Relaxed point defects in Sr4Sb2Te (I-42d)

Each is one defect in a periodic cell, named by the atoms that it adds and removes. Nearby atoms may have rearranged, and its site needn't be the most stable one. Unless it was free, the lattice is the bulk crystal's, which may come from another functional.

One Te vacancy (Sb24Sr48Te11), relaxed in r2SCAN+rVV10:
83
Lattice="9.9504 0 0 0 -9.9504 0 0 0 -29.7974" pbc="T T T"
Sr 6.776 -9.242 -29.238
Sr 3.174 -0.709 -29.238
Sb 3.657 -7.467 -28.556
Sb 6.294 -2.484 -28.556
Sr 6.731 -5.719 -27.896
Sr 3.22 -4.231 -27.896
Te 0 -4.975 -27.302
Sr 0.742 -8.189 -26.697
Sr 9.208 -1.761 -26.697
Sb 7.469 -8.652 -26.078
Sb 2.481 -1.298 -26.078
Sr 4.248 -8.198 -25.409
Sr 5.702 -1.752 -25.409
Te 4.975 -4.975 -24.838
Sr 8.194 -5.708 -24.25
Sr 1.756 -4.242 -24.25
Sb 1.308 -7.461 -23.572
Sb 8.643 -2.489 -23.572
Sr 8.196 -9.214 -22.922
Sr 1.754 -0.736 -22.922
Te 4.975 0 -22.349
Sr 4.242 -6.73 -21.766
Sr 5.709 -3.22 -21.766
Sb 7.462 -6.28 -21.103
Sb 2.488 -3.671 -21.103
Sr 0.734 -6.727 -20.434
Sr 9.216 -3.223 -20.434
Te 0 0 -19.86
Sr 6.73 -9.216 -19.283
Sr 3.221 -0.734 -19.283
Sb 3.671 -7.463 -18.621
Sb 6.279 -2.487 -18.621
Sr 6.728 -5.71 -17.959
Sr 3.223 -4.24 -17.959
Te 0 -4.975 -17.379
Sr 0.735 -8.197 -16.801
Sr 9.216 -1.753 -16.801
Sb 7.463 -8.645 -16.139
Sb 2.487 -1.305 -16.139
Sr 4.241 -8.197 -15.477
Sr 5.709 -1.754 -15.477
Te 4.975 -4.975 -14.899
Sr 8.197 -5.709 -14.321
Sr 1.754 -4.241 -14.321
Sb 1.305 -7.463 -13.658
Sb 8.645 -2.487 -13.658
Sr 8.197 -9.216 -12.996
Sr 1.753 -0.735 -12.996
Te 4.975 0 -12.418
Sr 4.24 -6.728 -11.838
Sr 5.71 -3.223 -11.838
Sb 7.463 -6.279 -11.177
Sb 2.487 -3.671 -11.177
Sr 0.734 -6.73 -10.514
Sr 9.216 -3.221 -10.514
Te 0 0 -9.937
Sr 6.727 -9.216 -9.363
Sr 3.223 -0.734 -9.363
Sb 3.671 -7.462 -8.694
Sb 6.28 -2.488 -8.694
Sr 6.73 -5.709 -8.032
Sr 3.22 -4.242 -8.032
Te 0 -4.975 -7.448
Sr 0.736 -8.196 -6.875
Sr 9.214 -1.754 -6.875
Sb 7.461 -8.643 -6.226
Sb 2.489 -1.308 -6.226
Sr 4.242 -8.194 -5.548
Sr 5.708 -1.756 -5.548
Te 4.975 -4.975 -4.96
Sr 8.198 -5.702 -4.389
Sr 1.752 -4.248 -4.389
Sb 1.298 -7.469 -3.719
Sb 8.652 -2.481 -3.719
Sr 8.189 -9.208 -3.101
Sr 1.761 -0.742 -3.101
Te 4.975 0 -2.495
Sr 4.231 -6.731 -1.902
Sr 5.719 -3.22 -1.902
Sb 7.467 -6.294 -1.241
Sb 2.484 -3.657 -1.241
Sr 0.709 -6.776 -0.56
Sr 9.242 -3.174 -0.56
